Relaxed structures: amorphous SiO2/HfO2 with an oxide layer of 50% Ce and 50% Yb

Each slab has the added oxide between SiO2 below and HfO2 above. Learned potentials melted, quenched and relaxed it. DFT then relaxed only its middle, for up to 12 steps.

A slab (Ce4Hf24O110Si24Yb4), relaxed in r2SCAN:
166
Lattice="10.5 0 0 0 10.5 0 0 0 29" pbc="T T F"
O 6.755 5.609 5.221
O 3.919 6.022 5.211
O 9.316 6.219 5.229
O 10.026 8.776 5.228
O 8.464 3.611 5.396
O 1.366 6.71 5.394
O 8.96 0.891 5.61
Si 8.218 5.173 5.795
Si 10.4 7.28 5.795
O 2.693 2.35 5.908
Si 5.292 5.45 5.895
O 5.055 3.831 5.962
O 0.951 0.298 6.075
Si 9.948 10.167 6.078
Si 2.692 6.386 6.246
Si 8.991 2.382 6.315
O 4.995 1.237 6.603
Si 4.161 2.634 6.58
O 0.071 2.704 6.587
Si 1.38 1.749 6.674
O 3.12 7.67 7.14
O 5.299 9.043 7.214
O 2.547 5.173 7.339
O 5.401 6.365 7.262
O 8.339 5.241 7.414
O 10.437 7.407 7.426
O 9.418 9.768 7.576
Si 5.199 0.071 7.729
O 8.08 2.36 7.668
Si 4.609 7.704 7.797
O 3.86 3.095 8.102
O 1.715 1.569 8.237
O 6.625 0.3 8.436
Si 9.597 8.398 8.426
O 3.906 0.121 8.707
Si 3.162 4.442 8.666
O 8.208 7.57 8.695
Si 8.342 5.941 8.854
Si 7.41 1.652 8.983
Si 2.544 0.728 9.338
O 1.716 4.061 9.439
O 4.94 7.604 9.404
O 9.711 5.335 9.502
O 1.526 9.994 9.519
O 3.731 5.52 9.648
O 6.51 2.866 9.697
O 7.074 5.465 9.678
O 10.245 8.404 9.913
O 8.316 1.05 10.171
Si 0.432 4.57 10.275
Si 4.798 6.355 10.502
Si 6.689 4.198 10.629
O 2.964 1.238 10.817
Si 0.747 9.377 10.772
O 10.252 3.339 11.134
O 5.42 4.987 11.261
O 0.898 5.657 11.386
O 7.766 3.956 11.787
O 4.579 7.312 11.804
O 10.227 10.168 11.772
O 1.904 9.044 11.902
Ce 8.011 10.495 12.02
O 5.838 0.474 12.139
Ce 3.871 10.421 12.309
Si 9.197 3.456 12.377
O 6.991 8.414 12.585
Si 0.373 5.911 12.889
Si 5.624 7.614 13.023
O 10.259 7.354 13.147
O 8.88 2.084 13.182
O 9.802 4.68 13.355
Yb 0.537 9.248 13.688
O 1.705 5.656 13.806
O 6.102 6.311 13.84
O 4.855 8.698 14.01
O 8.891 9.888 14.047
O 2.887 0.659 14.096
O 2.042 8.158 14.885
Ce 7.663 8.154 15.015
Si 2.129 6.541 15.086
O 0.559 0.414 15.219
Ce 8.856 1.312 15.432
Si 2.094 0.936 15.506
Yb 5.505 5.104 15.516
O 3.669 6.315 15.565
O 9.051 6.93 15.603
O 9.897 2.911 15.97
O 6.803 3.304 15.983
Yb 3.963 8.56 15.993
Yb 9.684 5.001 16.067
O 7.181 10.049 16.073
O 2.228 2.392 16.21
O 1.103 6.1 16.255
O 6.35 6.762 16.346
O 2.734 10.362 16.598
O 8.204 1.313 17.716
O 8.125 4.875 17.769
O 5.261 8.678 17.795
O 5.612 1.278 17.94
Hf 6.842 3.001 17.949
O 5.485 4.721 17.889
O 2.745 8.074 17.86
O 0.551 1.129 18.043
Hf 1.504 3.034 17.978
O 0.183 4.663 17.975
O 2.698 4.728 17.985
O 0.228 8.221 18.012
O 7.887 8.22 18.018
Hf 6.884 10.062 18.088
Hf 1.501 9.794 18.218
Hf 1.566 6.426 18.296
Hf 6.887 6.461 18.256
O 3.047 2.665 19.233
Hf 9.509 1.282 19.424
Hf 4.139 4.662 19.402
Hf 4.179 8.256 19.439
O 3.067 10.09 19.45
Hf 4.388 1.204 19.515
O 8.278 2.992 19.539
Hf 9.382 4.701 19.517
Hf 9.357 8.259 19.485
O 8.34 10.088 19.579
O 3.098 6.463 19.708
O 8.329 6.457 19.756
O 5.576 6.576 19.814
O 0.328 2.989 19.883
O 5.533 3.013 19.893
O 0.338 6.433 19.916
O 0.323 9.94 19.941
O 5.609 9.974 19.935
O 4.42 1.233 21.56
O 9.671 1.238 21.558
O 4.424 4.733 21.561
O 9.674 4.739 21.559
O 4.426 8.238 21.563
O 9.678 8.231 21.561
O 1.696 1.232 21.754
O 6.945 1.234 21.757
O 1.699 4.733 21.756
O 6.949 4.734 21.755
O 1.704 8.232 21.754
O 6.951 8.232 21.756
Hf 0.582 2.983 22.041
Hf 5.831 2.984 22.044
Hf 0.584 6.484 22.045
Hf 5.835 6.483 22.045
Hf 0.584 9.981 22.041
Hf 5.832 9.982 22.045
Hf 3.167 1.232 23.143
Hf 8.416 1.234 23.142
Hf 3.167 4.731 23.144
Hf 8.418 4.734 23.144
Hf 3.17 8.232 23.146
Hf 8.421 8.232 23.145
O 4.458 2.982 23.513
O 9.709 2.986 23.51
O 4.461 6.481 23.514
O 9.712 6.483 23.516
O 4.461 9.984 23.518
O 9.71 9.985 23.509
O 2.018 2.981 23.57
O 7.268 2.985 23.572
O 2.02 6.483 23.574
O 7.271 6.483 23.573
O 2.019 9.981 23.57
O 7.27 9.982 23.571

A slab (Ce4Hf24O110Si24Yb4), relaxed in r2SCAN:
166
Lattice="10.5 0 0 0 10.5 0 0 0 29" pbc="T T F"
O 9.346 1.275 5.149
O 10.116 6.56 5.134
O 10.09 9.16 5.065
O 9.196 4.045 5.28
O 2.081 8.043 5.374
Si 0.441 7.893 5.646
O 7.469 5.895 5.815
Si 9.2 10.285 5.84
Si 9.087 5.543 5.926
O 7.614 9.796 5.937
O 4.703 9.292 5.964
O 5.853 1.203 6.131
Si 9.341 2.633 6.069
O 4.55 5.86 6.121
Si 3.198 8.731 6.446
Si 6.062 10.117 6.476
O 5.995 3.833 6.592
Si 6.083 5.442 6.588
O 8.076 2.392 7.049
O 0.166 2.857 6.972
O 2.293 9.936 7.04
Si 6.465 2.39 7.074
O 10.027 10.475 7.246
Si 3.392 6.002 7.322
O 0.282 7.858 7.287
O 1.754 5.787 7.389
O 9.614 5.577 7.502
O 3.493 7.612 7.599
Si 1.002 10.329 7.94
O 6.267 6.156 8.031
Si 0.398 6.431 8.098
O 6.15 9.936 8.092
O 3.85 4.76 8.292
O 1.461 1.271 8.521
Si 0.568 2.601 8.514
O 6.029 2.026 8.592
O 1.355 3.888 9.086
Si 5.939 0.465 9.302
O 7.712 4.469 9.417
O 0.996 9.568 9.405
Si 6.686 5.675 9.526
O 9.891 2.45 9.679
O 0.458 6.324 9.683
Si 3.946 4.56 9.909
O 4.579 0.495 10.149
O 7.284 0.211 10.228
Yb 7.73 2.686 10.312
O 3.722 3.013 10.335
Si 1.242 5.012 10.27
O 5.375 5.127 10.347
O 7.245 6.939 10.346
O 2.76 5.42 10.614
Si 0.777 10.259 10.87
O 9.678 10.238 11.069
O 1.121 1.34 11.203
Si 4.423 1.825 11.171
O 5.955 2.229 11.509
O 0.469 4.256 11.461
Si 8.153 10.091 11.52
Si 0.066 2.624 11.575
Si 7.612 6.97 11.944
O 8.955 2.621 11.995
O 8.103 8.569 12.071
O 1.612 9.527 12.062
O 8.821 6.003 12.318
O 0.955 6.998 12.5
O 3.739 1.403 12.576
O 7.815 0.437 12.832
O 6.363 6.817 12.901
Si 2.007 8.116 12.929
O 3.575 7.993 13.111
O 0.473 2.531 13.199
Hf 10.339 5.567 13.581
Yb 1.893 1.087 13.768
Ce 5.827 1.271 13.897
Hf 9.015 2.281 14.076
O 6.978 3.103 14.217
O 1.645 5.014 14.205
O 10.311 0.466 14.397
Yb 5.307 7.763 14.374
O 1.422 8.622 14.429
Ce 9.331 9.125 14.414
O 9.419 4.097 14.661
O 5.629 9.904 14.766
O 9.744 6.953 14.93
O 4.146 4.761 15.099
O 7.912 0.881 15.272
O 2.419 2.665 15.264
Si 2.573 4.296 15.258
O 7.556 8.445 15.3
O 2.754 10.457 15.543
O 5.152 2.132 15.846
Hf 5.987 3.985 15.802
Si 2.327 8.891 15.782
O 3.594 7.831 15.948
O 5.96 6.174 16.049
Hf 7.02 10.137 16.5
O 2.344 5.042 16.746
Ce 8.501 6.396 16.777
Yb 3.163 1.508 16.99
O 1.356 8.698 17.036
O 7.599 4.023 17.092
Hf 4.084 6.146 17.058
O 8.568 9.091 17.451
O 5.276 10.28 17.513
O 4.833 4.192 17.584
O 10.134 5.468 17.702
O 7.912 0.966 17.924
O 1.686 2.937 18.036
O 1.795 0.321 18.463
Hf 1.333 4.958 18.606
O 2.234 6.79 18.695
O 4.994 6.808 18.694
O 7.85 6.799 18.732
Ce 8.38 2.953 18.824
Hf 1.751 8.799 18.987
O 3.845 1.708 19.129
Hf 8.74 10.077 19.165
Hf 5.15 0.165 19.41
O 9.891 1.334 19.419
Hf 4.934 3.413 19.366
Hf 1.305 1.862 19.615
O 6.366 1.951 19.554
O 10.438 9.151 19.837
O 0.043 3.838 19.868
O 3.201 4.196 19.946
O 6.672 4.544 19.883
Hf 6.383 6.62 19.909
O 3.519 9.409 19.893
O 6.861 9.424 19.894
O 1.595 0.329 21.528
O 5.106 0.324 21.533
O 8.606 0.328 21.53
O 1.59 5.577 21.525
O 5.105 5.574 21.527
O 8.594 5.579 21.528
O 5.098 3.047 21.717
O 1.595 3.053 21.719
O 8.595 3.052 21.721
O 1.6 8.303 21.715
O 5.103 8.3 21.72
O 8.601 8.302 21.725
Hf 3.347 4.167 22.006
Hf 6.847 4.17 22.011
Hf 10.344 4.171 22.009
Hf 3.351 9.419 22.012
Hf 6.854 9.419 22.014
Hf 10.351 9.423 22.012
Hf 1.596 1.586 23.11
Hf 5.099 1.586 23.112
Hf 8.598 1.586 23.111
Hf 1.597 6.837 23.105
Hf 5.1 6.833 23.109
Hf 8.6 6.833 23.113
O 3.348 0.294 23.479
O 6.855 0.295 23.483
O 10.351 0.295 23.486
O 3.347 2.735 23.537
O 6.844 2.737 23.54
O 10.346 2.737 23.538
O 3.348 5.544 23.471
O 6.849 5.544 23.485
O 10.345 5.545 23.481
O 3.348 7.984 23.537
O 6.848 7.985 23.542
O 10.354 7.986 23.538

A slab (Ce4Hf24O110Si24Yb4), relaxed in r2SCAN:
166
Lattice="10.5 0 0 0 10.5 0 0 0 29" pbc="T T F"
O 8.869 8.301 5.07
O 10.175 5.834 5.191
O 0.759 0.532 5.327
O 6.502 7.397 5.317
O 6.655 10.052 5.32
O 0.396 3.266 5.373
O 6.299 2.237 5.456
O 8.28 4 5.471
O 0.887 8.255 5.632
Si 7.415 8.677 5.714
Si 10.03 7.358 5.758
Si 9.808 4.388 5.865
O 5.803 4.938 5.869
Si 6.811 3.659 6.063
Si 0.844 1.93 6.178
Si 6.358 0.833 6.301
Si 0.954 9.727 6.313
Si 6.037 6.415 6.512
O 2.39 1.992 6.741
O 4.859 0.7 7.017
O 2.43 9.941 6.981
O 7.738 0.859 7.2
O 4.779 7.23 7.154
O 9.678 7.114 7.321
O 10.159 9.803 7.335
O 10.222 1.77 7.377
O 7.6 8.695 7.356
Si 3.263 0.778 7.451
O 9.866 4.404 7.48
O 6.827 3.411 7.659
O 7.197 6.24 7.671
Si 9.21 0.554 7.847
Si 8.287 7.394 8.089
O 2.878 5.903 8.221
O 4.265 3.652 8.478
Si 3.914 7.117 8.497
O 1.641 3.722 8.67
Si 5.805 3.295 8.941
Si 0.088 4.192 8.92
O 3.293 0.844 9.028
Si 2.993 4.483 9.015
O 2.845 8.268 9.044
O 8.895 0.229 9.4
O 6.074 1.762 9.412
O 8.499 7.527 9.638
O 10.047 2.875 9.77
O 4.981 7.187 9.766
O 0.097 5.424 9.922
O 0.566 9.444 9.948
O 5.843 9.69 10.142
O 5.9 4.183 10.33
Si 1.933 8.624 10.362
Si 5.946 0.746 10.645
Si 3.033 0.792 10.588
O 3.296 4.686 10.629
Si 9.792 10.163 10.625
O 1.915 1.877 10.89
Si 5.457 8.284 10.879
Si 0.376 2.334 11.052
Si 8.374 7.673 11.214
O 2.685 9.844 11.165
O 4.462 1.061 11.329
O 1.652 7.441 11.367
Si 4.734 4.474 11.479
O 10.062 0.992 11.554
O 6.817 7.686 11.608
O 9.053 9.089 11.598
O 6.993 0.933 11.84
Yb 0.686 5.719 11.901
O 8.995 6.4 11.995
O 0.471 3.529 12.116
O 4.665 8.519 12.269
O 4.994 5.76 12.402
O 4.584 3.312 12.608
O 7.825 4.025 12.95
Hf 7.994 2.074 13.216
Si 8.469 5.471 13.35
Ce 4.52 0.108 13.729
Hf 5.583 7.186 13.693
O 9.972 5.246 13.887
O 9.682 1.998 14.09
O 7.381 6.393 14.085
Hf 0.619 3.37 14.205
O 2.081 4.952 14.294
O 2.225 2.27 14.399
Ce 4.041 4.026 14.627
O 6.948 1.501 14.704
O 5.42 8.939 14.753
O 2.951 9.947 14.809
O 4.333 6.481 15.038
O 4.534 1.6 15.278
O 0.282 3.742 16.107
Yb 3.637 8.341 16.066
Yb 2.632 1.492 16.357
Hf 6.204 1.783 16.554
O 3.006 3.681 16.619
O 5.585 3.708 16.561
Yb 1.735 5.496 16.575
O 1.711 7.699 16.681
O 3.086 10.012 17.435
O 8.03 2.039 17.557
Hf 9.546 3.561 17.616
O 8.126 4.825 17.618
O 6.16 10.443 17.614
O 0.856 1.35 17.836
O 4.414 1.801 17.873
O 3.624 5.808 17.928
O 0.374 5.173 18.197
Ce 1.07 9.416 18.21
Hf 4.311 3.852 18.256
O 7.176 7.202 18.594
Hf 4.559 0.007 18.832
O 9.862 8.213 18.925
O 4.77 8.53 19.097
O 2.668 3.191 19.297
O 6.382 3.389 19.294
Hf 7.337 5.333 19.312
O 1.981 8.007 19.432
Ce 7.599 8.943 19.384
O 9.56 2.824 19.541
Hf 7.689 1.881 19.611
Hf 0.402 6.546 19.642
Hf 3.774 6.876 19.636
Hf 1.161 2.083 19.674
O 8.856 0.161 19.974
O 2.125 0.356 20.012
O 5.412 5.644 20.023
O 6.066 0.421 20.122
O 2.16 5.695 20.227
O 9.119 5.663 20.181
O 0.432 1.67 21.741
O 3.936 1.665 21.741
O 7.44 1.669 21.745
O 7.443 6.918 21.749
O 0.436 6.92 21.753
O 3.938 6.915 21.75
O 0.439 4.393 21.949
O 3.935 4.389 21.939
O 7.441 4.392 21.944
O 0.44 9.64 21.941
O 3.941 9.638 21.935
O 7.444 9.64 21.939
Hf 2.19 0.255 22.221
Hf 5.692 0.256 22.224
Hf 9.191 0.26 22.227
Hf 2.188 5.507 22.237
Hf 5.688 5.506 22.23
Hf 9.19 5.509 22.238
Hf 0.437 2.917 23.331
Hf 3.936 2.918 23.326
Hf 7.438 2.92 23.331
Hf 0.44 8.174 23.336
Hf 3.942 8.172 23.331
Hf 7.443 8.172 23.332
O 2.186 1.624 23.692
O 5.687 1.625 23.697
O 9.188 1.627 23.702
O 2.19 6.879 23.707
O 5.693 6.876 23.702
O 9.19 6.879 23.711
O 2.19 4.066 23.764
O 5.685 4.066 23.754
O 9.187 4.069 23.764
O 2.193 9.321 23.755
O 5.691 9.318 23.753
O 9.191 9.323 23.759

A slab (Ce4Hf24O110Si24Yb4), relaxed in r2SCAN:
166
Lattice="10.5 0 0 0 10.5 0 0 0 29" pbc="T T F"
O 4.819 0.511 5.179
O 2.461 5.691 5.342
O 5.513 8.206 5.331
O 1.726 8.403 5.446
O 7.354 10.024 5.447
O 10.147 10.12 5.419
O 2.208 0.648 5.507
O 3.628 3.132 5.533
O 5.112 5.533 5.519
O 7.657 6.452 5.484
O 10.402 6.494 5.713
Si 5.764 9.775 5.774
Si 3.611 1.467 5.855
Si 3.704 4.766 5.945
Si 6.106 6.777 5.923
Si 1.202 9.896 5.925
Si 1.471 6.856 5.98
Si 8.765 9.824 6.263
Si 8.962 6.721 6.455
O 8.879 8.307 6.859
O 5.441 9.821 7.381
O 8.666 0.412 7.453
O 3.866 1.414 7.456
O 6.324 6.992 7.528
O 1.096 9.805 7.53
O 8.414 3.063 7.601
O 3.632 4.993 7.566
O 1.766 6.825 7.589
O 8.94 5.704 7.734
Si 7.987 1.631 8.25
Si 5.03 0.634 8.273
O 6.371 1.542 8.323
Si 3.048 6.274 8.411
Si 8.961 4.293 8.531
O 4.09 7.516 8.609
O 0.04 3.918 8.891
Si 5.65 7.056 9.013
Si 0.938 10.045 9.091
O 0.702 1.094 9.58
O 2.319 5.549 9.675
O 4.5 0.308 9.77
O 8.529 1.464 9.788
O 5.398 5.606 9.772
O 9.977 9.582 9.79
O 8.125 4.528 9.868
O 6.707 7.904 9.87
O 2.189 9.389 9.851
Si 0.815 4.974 9.976
O 10.336 6.265 10.215
Si 9.827 0.707 10.412
O 4.247 3.171 10.505
Ce 8.707 7.573 10.735
Si 3.42 9.959 10.72
Si 5.027 4.492 10.895
O 0.943 4.118 11.335
O 4.279 8.727 11.297
O 6.431 3.736 11.53
Si 7.901 4.421 11.476
O 3.01 0.532 11.887
Yb 4.847 1.734 11.936
O 9.847 0.683 11.983
O 7.876 5.918 12.07
O 9.018 3.548 12.245
O 4.417 5.204 12.242
O 8.683 8.485 12.554
O 5.852 10.388 12.641
Si 0.078 3.917 12.685
Si 5.012 8.979 12.755
O 5.953 7.785 13.24
O 10.487 5.377 13.441
Yb 8.349 10.479 13.487
O 0.736 2.784 13.558
O 4.882 2.942 13.661
Si 4.518 4.537 13.718
O 3.662 8.973 13.7
Yb 1.39 0.859 13.781
Ce 7.603 7.01 14.31
O 1.769 7.059 14.468
O 10.144 0.106 14.618
O 5.738 5.218 14.621
O 3.231 4.792 14.659
Si 0.566 6.023 14.812
Si 2.846 8.23 14.886
O 7.227 1.134 14.968
O 7.895 9.153 15.098
O 2.487 1.778 15.423
O 9.875 6.913 15.519
O 1.909 9.438 15.454
Ce 6.442 2.886 15.733
O 0.759 4.727 15.838
O 8.155 4.178 15.926
O 3.923 7.638 15.919
Yb 10.112 9.098 16.056
O 6.886 7.108 16.236
O 4.903 0.281 16.345
Hf 2.557 3.637 16.254
Hf 4.776 5.917 16.378
O 4.606 3.656 16.574
Hf 6.818 10.246 16.618
Ce 2.894 0.299 17.144
Hf 9.582 4.636 17.217
O 3 5.464 17.329
O 7.111 1.54 17.598
O 8.504 9.251 17.589
O 0.699 9.711 17.815
O 1.777 2.484 17.867
O 5.907 5.896 17.978
O 5.985 8.962 18.102
O 0.525 5.659 18.325
Hf 7.494 7.565 18.267
O 8.514 5.773 18.45
O 9.474 3.21 18.582
O 3.655 10.118 18.925
Hf 2.479 5.747 19.272
O 9.364 0.907 19.532
Hf 7.617 1.957 19.507
Hf 0.61 2.302 19.468
Hf 10.272 9.646 19.51
O 3.901 4.428 19.631
O 3.992 7.161 19.59
O 9.203 7.88 19.63
Hf 5.497 5.424 19.803
Hf 4.915 8.951 19.796
Hf 9.972 6.108 19.947
O 1.239 0.475 20.138
O 6.765 3.832 20.095
O 6.529 7.393 20.128
O 6.559 0.456 20.157
O 1.169 4.113 20.18
O 1.188 7.235 20.167
O 2.916 2.198 21.747
O 2.912 5.697 21.747
O 2.918 9.211 21.748
O 8.169 2.199 21.765
O 8.164 5.702 21.765
O 8.173 9.208 21.766
O 0.384 5.697 21.948
O 0.387 2.199 21.952
O 5.643 2.201 21.958
O 5.638 5.702 21.951
O 0.39 9.2 21.953
O 5.644 9.203 21.957
Hf 1.504 0.451 22.234
Hf 1.5 3.948 22.231
Hf 6.754 3.951 22.247
Hf 1.499 7.449 22.23
Hf 6.753 7.452 22.248
Hf 6.758 0.452 22.251
Hf 4.163 2.2 23.338
Hf 9.421 2.196 23.348
Hf 4.162 5.7 23.336
Hf 9.418 5.697 23.347
Hf 4.166 9.204 23.336
Hf 9.423 9.199 23.348
O 2.873 0.455 23.709
O 8.127 0.451 23.727
O 8.123 3.95 23.721
O 2.869 3.952 23.704
O 2.87 7.452 23.699
O 8.123 7.451 23.722
O 0.07 0.448 23.768
O 5.313 0.451 23.77
O 0.066 3.947 23.766
O 5.309 3.953 23.765
O 0.066 7.445 23.764
O 5.308 7.451 23.767

A slab (Ce4Hf24O110Si24Yb4), relaxed in r2SCAN:
166
Lattice="10.5 0 0 0 10.5 0 0 0 29" pbc="T T F"
O 3.032 5.545 5.077
O 1.016 7.548 5.111
O 3.666 2.724 5.153
O 10.329 9.98 5.302
O 8.821 7.913 5.378
O 4.324 0.111 5.538
O 6.169 8.656 5.502
O 1.853 0.997 5.684
O 6.963 6.157 5.742
O 3.54 8.05 5.739
O 9.912 2.078 5.798
Si 3.625 4.202 5.843
Si 2.386 6.914 5.758
Si 10.304 8.427 5.78
Si 3.38 1.358 6.005
Si 7.364 7.682 6.045
Si 0.332 0.782 6.12
Si 4.714 9.126 6.083
O 7.902 3.769 6.23
O 5.187 4.408 6.21
O 10.488 4.592 6.522
Si 6.7 4.818 6.587
Si 9.413 3.357 6.665
O 2.556 3.998 7.066
O 1.871 6.428 7.242
O 10.494 8.426 7.41
Si 1.29 4.928 7.478
O 3.558 1.579 7.612
O 7.48 7.823 7.645
O 0.295 0.471 7.724
O 4.841 9.188 7.684
O 9.469 2.91 8.226
O 6.757 5.049 8.199
Si 10.331 9.633 8.499
O 4.723 3.605 8.826
Si 4.378 2.039 8.905
O 5.585 0.936 8.997
O 0.917 4.647 9.029
O 8.766 9.637 8.975
Si 7.741 8.394 9.122
Si 5.189 9.838 9.123
Si 5.568 4.904 9.274
Si 10.13 3.676 9.53
O 4.421 6.028 9.464
O 6.397 9.013 9.769
O 0.69 9.29 9.798
O 8.129 7.151 10.065
O 3.946 9.782 10.184
O 3.485 1.874 10.252
O 9.153 4.729 10.276
O 0.291 2.598 10.495
O 6.112 4.577 10.755
Ce 3.064 5.373 11.025
Si 8.905 6.143 11.071
Si 3.49 0.515 11.155
O 10.194 6.867 11.64
Yb 0.954 8.578 11.712
O 2.061 0.288 11.816
O 2.541 7.019 12.007
O 4.681 0.725 12.291
Si 6.231 5.217 12.252
O 7.829 5.697 12.304
O 5.057 6.32 12.443
Ce 0.672 2.072 12.516
O 3.103 3.778 12.467
O 9.105 1.937 12.955
O 0.12 4.037 13.139
O 5.976 4.031 13.324
O 10.303 9.804 13.263
O 2.194 8.863 13.741
Si 5.055 0.501 13.833
Yb 3.793 7.427 13.915
Ce 8.83 4.073 14.141
Hf 4.106 3.558 14.193
O 5.038 9.393 14.176
Si 1.04 9.796 14.348
Yb 8.648 0.368 14.354
O 6.492 1.038 14.444
O 1.324 0.879 14.607
O 4.102 1.436 14.78
O 3.853 5.463 14.919
O 7.586 9.138 15.023
O 7.505 5.214 15.331
O 2.485 3.396 15.382
O 9.04 2.14 15.533
Si 6.09 8.919 15.467
O 5.475 7.417 15.561
O 0.065 5.131 15.65
O 0.517 9.172 15.754
O 5.431 3.443 15.928
Hf 5.76 5.472 16.193
O 2.201 7.217 16.262
Yb 2.266 1.522 16.45
Hf 2.132 5.133 16.384
Hf 5.872 1.598 16.478
O 5.595 9.881 16.715
Si 1.61 8.621 16.863
Si 9.928 5.661 17.046
O 9.292 7.112 16.98
O 2.826 9.721 16.982
Hf 9.541 2.407 17.421
O 0.456 0.868 17.502
O 0.981 3.327 17.481
O 3.763 5.052 17.59
O 4.258 1.413 17.688
O 7.414 1.918 17.653
O 8.916 4.503 17.681
O 6.278 5.855 18.022
O 8.074 9.977 17.985
O 0.787 5.685 18.058
O 0.809 8.764 18.299
Hf 9.241 8.515 18.401
Hf 4.338 9.547 18.507
O 4.221 7.683 18.919
Hf 4.455 5.796 19.316
Hf 0.811 0.39 19.428
O 9.495 1.843 19.366
Hf 0.956 4.053 19.402
Hf 7.839 5.42 19.441
Hf 7.672 0.761 19.472
O 8.275 7.255 19.49
O 1.872 2.171 19.582
Ce 4.151 2.062 19.847
O 5.872 10.058 19.776
O 2.801 10.212 19.787
O 6.135 2.126 19.891
O 2.796 4.618 20.018
O 9.616 4.569 20.093
O 6.016 4.762 20.123
O 9.612 9.853 20.052
O 0.831 0.684 21.674
O 4.338 0.686 21.669
O 7.841 0.68 21.677
O 0.827 5.932 21.674
O 4.337 5.931 21.67
O 7.833 5.93 21.674
O 0.831 3.407 21.862
O 4.334 3.41 21.863
O 7.832 3.403 21.863
O 0.836 8.659 21.865
O 4.339 8.661 21.854
O 7.841 8.656 21.865
Hf 2.582 4.527 22.155
Hf 6.085 4.528 22.157
Hf 9.581 4.526 22.155
Hf 2.588 9.779 22.152
Hf 6.092 9.779 22.152
Hf 9.588 9.779 22.163
Hf 4.335 7.196 23.247
Hf 0.834 1.943 23.255
Hf 4.336 1.944 23.252
Hf 7.834 1.942 23.258
Hf 0.832 7.193 23.254
Hf 7.834 7.191 23.256
O 2.59 0.655 23.619
O 6.086 0.655 23.621
O 9.589 0.654 23.634
O 2.583 5.907 23.62
O 6.086 5.905 23.626
O 9.583 5.902 23.626
O 2.583 3.095 23.683
O 6.083 3.096 23.687
O 9.582 3.094 23.683
O 2.589 8.346 23.677
O 6.083 8.347 23.677
O 9.585 8.344 23.69
